Relaxed surfaces of CsZnAlTe3 (P2221)

Miller indices refer to the conventional cell with roughly a = 6.1 Å, b = 10.6 Å, c = 6.1 Å. A slab's termination, or an adsorbate's site, needn't be the most stable one. Unless it was free, the lattice is the bulk crystal's, which may come from another functional.

A (010) slab (2 Al, 2 Cs, 6 Te and 2 Zn atoms), relaxed in r2SCAN+rVV10:
12
Lattice="5.9981 0 0 0 6.0075 0 0 0 27.1404" pbc="T T F"
Cs 3.049 4.563 8.43
Te 2.954 1.547 10.449
Te 0.036 4.513 10.456
Zn 4.533 0.071 11.904
Al 1.437 2.969 11.956
Te 2.986 4.518 13.515
Te 5.985 1.49 13.626
Al 4.436 3.039 15.184
Zn 1.534 5.937 15.236
Te 3.035 1.494 16.684
Te 5.953 4.461 16.692
Cs 0.05 1.444 18.71

A (100) slab (6 Al, 6 Cs, 18 Te and 6 Zn atoms), relaxed in r2SCAN+rVV10 with the first 14 atoms held:
36
Lattice="5.9981 0 0 0 10.7604 0 0 0 34.4025" pbc="T T F"
Zn 1.5 1.623 14.197
Zn 4.499 9.138 14.197
Te 2.999 0 15.698
Te 5.96 3.062 15.725
Cs 2.999 5.38 15.677
Te 0.038 7.699 15.725
Al 4.499 1.578 17.201
Al 1.5 9.182 17.201
Te 0 0 18.704
Te 3.037 3.062 18.677
Cs 0 5.38 18.726
Te 2.961 7.699 18.677
Zn 1.5 1.623 20.205
Zn 4.499 9.138 20.205
Cs 3.161 5.826 8.863
Te 5.733 3.078 9.432
Te 0.171 7.871 9.407
Te 3.087 10.748 9.54
Zn 1.749 1.998 10.469
Al 1.616 9.096 11.023
Al 4.603 1.425 11.088
Cs 0.058 5.481 12.433
Te 3.048 3.01 12.558
Te 3.067 7.673 12.62
Te 0.114 10.703 12.677
Te 3.113 0.058 21.725
Te 0.068 3.088 21.783
Te 0.049 7.75 21.844
Cs 3.057 5.279 21.969
Al 1.604 9.336 23.314
Al 4.615 1.664 23.379
Zn 4.749 8.763 23.934
Te 0.088 0.013 24.862
Te 3.17 2.889 24.996
Te 2.734 7.682 24.97
Cs 0.162 4.934 25.54
